Relaxed structures from a DFT study of interstitial K at the extrinsic stacking fault on (111) in Ge (Fd-3m)

They can include metastable forms, forms that only their symmetry keeps from distorting, and reference structures, such as a clean host or a free molecule. Many lattices were held, and may come from another functional. Learned potentials proposed many of the starting structures, and made any amorphous part.

A periodic cell with the fault and a point defect at one site (168 Ge and 1 K atoms, charge +1), relaxed in r2SCAN:
169
Lattice="12.0491 -6.9566 0 0 13.9131 0 0 0 22.9983" pbc="T T T"
Ge 12.047 -6.956 2.206
Ge 6.031 -3.482 2.435
Ge 10.015 -3.446 2.415
Ge 4.054 0.006 2.416
Ge 8.031 0.001 2.432
Ge 12.047 0.01 2.435
Ge 10.024 3.443 2.415
Ge 2.031 3.511 2.415
Ge 6.015 3.475 2.435
Ge 4.015 6.958 2.433
Ge 7.991 6.963 2.415
Ge 2.022 10.399 2.415
Ge 2.084 -1.202 3.197
Ge -0.001 2.409 3.197
Ge 9.963 5.754 3.196
Ge 8.035 -4.638 3.262
Ge 6.041 -1.167 3.257
Ge 10.039 -1.139 3.256
Ge 4.012 2.318 3.263
Ge 8.015 2.31 3.257
Ge 2.007 5.818 3.257
Ge 6.006 5.789 3.257
Ge -0.001 9.281 3.262
Ge 4.032 9.267 3.257
K 0.001 0.001 4.904
Ge 8 -4.618 5.725
Ge 6.063 -1.155 5.717
Ge 10.018 -1.126 5.716
Ge 4.049 2.339 5.725
Ge 8.015 2.285 5.716
Ge 2.029 5.83 5.716
Ge 5.985 5.801 5.716
Ge 0 9.237 5.725
Ge 4.033 9.241 5.717
Ge 2.202 -1.272 5.798
Ge 0 2.544 5.797
Ge 9.847 5.685 5.795
Ge 9.971 -5.755 6.608
Ge 4.163 -2.402 6.612
Ge 8.049 -2.31 6.561
Ge 6.024 1.144 6.561
Ge 2.08 1.201 6.61
Ge 10.026 1.17 6.561
Ge 4.001 4.647 6.561
Ge 7.888 4.555 6.611
Ge 0 4.807 6.612
Ge 2.023 8.127 6.561
Ge 6.026 8.1 6.561
Ge 0.001 11.512 6.609
Ge 8.037 -2.318 9.041
Ge 6.024 1.156 9.041
Ge 10.039 1.162 9.041
Ge 4.014 4.639 9.041
Ge 2.011 8.119 9.041
Ge 6.026 8.113 9.041
Ge 10.025 -5.787 9.071
Ge 4.04 -2.332 9.079
Ge 2.026 1.169 9.073
Ge 8.011 4.625 9.078
Ge 0.001 4.664 9.078
Ge 0.001 11.575 9.072
Ge 8.02 -4.631 9.877
Ge 2.015 -1.164 9.857
Ge 6.038 -1.156 9.876
Ge 10.031 -1.15 9.875
Ge 0 2.326 9.857
Ge 4.029 2.326 9.878
Ge 8.029 2.305 9.875
Ge 2.018 5.806 9.875
Ge 6.011 5.801 9.875
Ge 10.034 5.793 9.856
Ge 0 9.26 9.878
Ge 4.019 9.261 9.876
Ge 8.027 -4.633 12.324
Ge 2.014 -1.162 12.31
Ge 6.031 -1.156 12.324
Ge 10.037 -1.156 12.323
Ge 0.002 2.324 12.31
Ge 4.025 2.323 12.325
Ge 8.034 2.314 12.323
Ge 2.015 5.8 12.324
Ge 6.021 5.8 12.323
Ge 10.039 5.795 12.31
Ge 0.001 9.267 12.325
Ge 4.018 9.27 12.324
Ge 6.019 -3.475 13.137
Ge 10.04 -3.478 13.13
Ge 0.001 0 13.12
Ge 4.019 0.001 13.13
Ge 8.033 0 13.147
Ge 2.01 3.479 13.13
Ge 6.031 3.482 13.138
Ge 10.042 3.476 13.13
Ge 0 6.949 13.137
Ge 4.017 6.956 13.148
Ge 8.032 6.957 13.13
Ge 2.009 10.433 13.13
Ge 6.019 -3.476 15.61
Ge 10.04 -3.479 15.606
Ge 0 0 15.601
Ge 4.017 0 15.606
Ge 8.032 0 15.62
Ge 2.009 3.478 15.606
Ge 6.029 3.481 15.61
Ge 10.041 3.477 15.606
Ge 0 6.95 15.61
Ge 4.016 6.956 15.62
Ge 8.032 6.957 15.605
Ge 2.008 10.433 15.606
Ge 8.029 -4.635 16.416
Ge 2.009 -1.16 16.42
Ge 6.023 -1.158 16.428
Ge 10.041 -1.162 16.428
Ge 0 2.319 16.42
Ge 4.021 2.321 16.416
Ge 8.036 2.32 16.428
Ge 2.008 5.794 16.428
Ge 6.028 5.798 16.428
Ge 10.041 5.797 16.419
Ge 0 9.27 16.416
Ge 4.014 9.277 16.428
Ge 8.02 -4.632 18.866
Ge 12.048 -4.636 18.875
Ge 2.008 -1.16 18.875
Ge 6.02 -1.157 18.881
Ge 10.039 -1.164 18.881
Ge 4.026 2.325 18.867
Ge 8.035 2.32 18.881
Ge 12.048 2.306 18.867
Ge 2.008 5.793 18.881
Ge 6.026 5.799 18.881
Ge 10.037 5.796 18.874
Ge 4.011 9.277 18.881
Ge 10.028 -5.79 19.667
Ge 4.015 -2.318 19.695
Ge 8.027 -2.317 19.69
Ge 2.019 1.167 19.668
Ge 6.028 1.162 19.69
Ge 10.041 1.155 19.69
Ge -0.001 4.637 19.695
Ge 4.02 4.64 19.69
Ge 8.032 4.638 19.695
Ge 12.048 4.624 19.668
Ge 2.007 8.112 19.69
Ge 6.02 8.119 19.69
Ge 10.007 -5.778 22.117
Ge 8.023 -2.314 22.145
Ge 2.037 1.179 22.118
Ge 6.03 1.165 22.146
Ge 10.039 1.151 22.145
Ge 4.022 4.643 22.145
Ge 12.047 4.602 22.117
Ge 2.005 8.108 22.146
Ge 6.015 8.122 22.145
Ge 4.017 -2.319 22.152
Ge 12.047 -2.315 22.151
Ge 8.028 4.637 22.151
Ge 12.048 -6.956 22.796
Ge 6.023 -3.477 22.974
Ge 10.032 -3.467 22.957
Ge 4.027 0.002 22.958
Ge 8.031 0.001 22.971
Ge 12.047 0.001 22.974
Ge 2.014 3.49 22.958
Ge 6.023 3.479 22.974
Ge 10.034 3.468 22.958
Ge 4.015 6.958 22.971
Ge 8.018 6.959 22.958
Ge 2.012 10.425 22.958

A periodic cell with the fault and a point defect at one site (168 Ge and 1 K atoms, charge +1), relaxed in r2SCAN:
169
Lattice="12.0491 -6.9566 0 0 13.9131 0 0 0 22.9983" pbc="T T T"
Ge 6.028 -3.474 2.427
Ge 10.045 -3.473 2.433
Ge 0.006 0.004 2.443
Ge 4.024 0.005 2.433
Ge 8.038 0.004 2.418
Ge 2.015 3.483 2.433
Ge 6.032 3.483 2.427
Ge 10.046 3.481 2.433
Ge 0.005 6.958 2.427
Ge 4.022 6.96 2.418
Ge 8.037 6.961 2.433
Ge 2.014 10.437 2.433
Ge 8.033 -4.63 3.237
Ge 2.018 -1.157 3.249
Ge 6.035 -1.154 3.236
Ge 10.042 -1.152 3.236
Ge 0.006 2.328 3.249
Ge 4.028 2.326 3.237
Ge 8.038 2.318 3.236
Ge 2.018 5.805 3.236
Ge 6.025 5.803 3.236
Ge 10.043 5.799 3.249
Ge 0.006 9.273 3.237
Ge 4.023 9.274 3.236
Ge 8.025 -4.627 5.688
Ge 2.02 -1.16 5.707
Ge 6.042 -1.152 5.689
Ge 10.036 -1.146 5.689
Ge 0.005 2.33 5.707
Ge 4.033 2.329 5.688
Ge 8.034 2.31 5.689
Ge 2.023 5.81 5.689
Ge 6.016 5.804 5.689
Ge 10.04 5.797 5.707
Ge 0.005 9.264 5.688
Ge 4.025 9.265 5.689
Ge 10.03 -5.784 6.493
Ge 4.045 -2.329 6.487
Ge 8.042 -2.314 6.524
Ge 2.029 1.172 6.493
Ge 6.029 1.16 6.524
Ge 10.043 1.167 6.524
Ge 4.018 4.642 6.524
Ge 8.016 4.629 6.487
Ge 0.005 4.668 6.487
Ge 2.016 8.122 6.523
Ge 6.032 8.116 6.524
Ge 0.006 11.579 6.493
Ge 9.974 -5.753 8.955
Ge 4.167 -2.4 8.953
Ge 8.053 -2.308 9.004
Ge 6.028 1.146 9.004
Ge 2.084 1.204 8.955
Ge 10.032 1.172 9.005
Ge 4.007 4.649 9.004
Ge 7.892 4.557 8.953
Ge 0.005 4.81 8.953
Ge 2.028 8.128 9.004
Ge 6.031 8.102 9.005
Ge 0.005 11.514 8.955
Ge 8.004 -4.615 9.841
Ge 2.206 -1.269 9.766
Ge 6.068 -1.153 9.848
Ge 10.023 -1.124 9.849
Ge 4.053 2.34 9.841
Ge 8.02 2.287 9.849
Ge 0.003 2.546 9.765
Ge 9.851 5.688 9.767
Ge 2.035 5.832 9.848
Ge 5.99 5.803 9.849
Ge 0.005 9.24 9.841
Ge 4.037 9.243 9.849
K 0.004 0.002 10.663
Ge 8.043 -4.638 12.3
Ge 6.048 -1.166 12.303
Ge 10.046 -1.135 12.303
Ge 4.016 2.319 12.3
Ge 8.02 2.312 12.303
Ge 2.014 5.821 12.303
Ge 6.012 5.79 12.304
Ge 0.005 9.285 12.3
Ge 4.039 9.268 12.303
Ge 2.092 -1.201 12.359
Ge 0.005 2.413 12.359
Ge 9.968 5.755 12.36
Ge 6.038 -3.48 13.129
Ge 10.023 -3.442 13.148
Ge 4.061 0.005 13.147
Ge 8.037 0.003 13.13
Ge 10.027 3.445 13.148
Ge 2.034 3.515 13.147
Ge 6.02 3.476 13.129
Ge 0.004 6.97 13.129
Ge 4.021 6.959 13.13
Ge 7.997 6.962 13.148
Ge 2.031 10.402 13.147
Ge 0.004 0.003 13.361
Ge 6.028 -3.474 15.609
Ge 10.035 -3.468 15.625
Ge 4.033 0.008 15.624
Ge 8.037 0.003 15.611
Ge 2.024 3.488 15.625
Ge 6.03 3.482 15.609
Ge 10.045 3.468 15.625
Ge 0.005 6.958 15.609
Ge 4.021 6.959 15.611
Ge 8.026 6.966 15.625
Ge 2.014 10.424 15.625
Ge 0.005 0.003 15.784
Ge 8.032 -4.63 16.442
Ge 6.036 -1.159 16.437
Ge 10.046 -1.149 16.437
Ge 4.028 2.325 16.442
Ge 8.032 2.319 16.438
Ge 2.014 5.807 16.437
Ge 6.024 5.797 16.438
Ge 0.005 9.272 16.442
Ge 4.028 9.275 16.437
Ge 2.045 -1.174 16.465
Ge 0.005 2.358 16.465
Ge 10.016 5.783 16.465
Ge 8.036 -4.634 18.896
Ge 2.024 -1.164 18.915
Ge 6.031 -1.159 18.893
Ge 10.045 -1.153 18.893
Ge 0.004 2.336 18.915
Ge 4.021 2.322 18.896
Ge 8.033 2.32 18.893
Ge 2.012 5.803 18.893
Ge 6.026 5.798 18.893
Ge 10.033 5.793 18.915
Ge 0.004 9.277 18.896
Ge 4.024 9.277 18.893
Ge 10.044 -5.793 19.71
Ge 4.031 -2.322 19.717
Ge 8.04 -2.315 19.706
Ge 2.014 1.163 19.71
Ge 6.028 1.16 19.705
Ge 10.044 1.165 19.706
Ge 4.018 4.641 19.705
Ge 8.027 4.635 19.717
Ge 0.004 4.652 19.717
Ge 2.015 8.121 19.705
Ge 6.031 8.117 19.706
Ge 0.005 11.596 19.71
Ge 10.046 -5.794 22.166
Ge 4.025 -2.317 22.168
Ge 8.039 -2.316 22.16
Ge 2.013 1.163 22.165
Ge 6.028 1.162 22.16
Ge 10.046 1.165 22.16
Ge 0.005 4.645 22.168
Ge 4.02 4.64 22.159
Ge 8.034 4.639 22.168
Ge 2.013 8.121 22.159
Ge 6.031 8.119 22.16
Ge 0.005 11.598 22.166
Ge 6.032 -3.476 22.973
Ge 10.047 -3.474 22.976
Ge 0.006 0.004 22.982
Ge 4.022 0.003 22.976
Ge 8.038 0.004 22.965
Ge 2.013 3.483 22.976
Ge 6.028 3.481 22.973
Ge 10.046 3.482 22.976
Ge 0.005 6.963 22.973
Ge 4.022 6.96 22.965
Ge 8.038 6.96 22.976
Ge 2.014 10.439 22.976
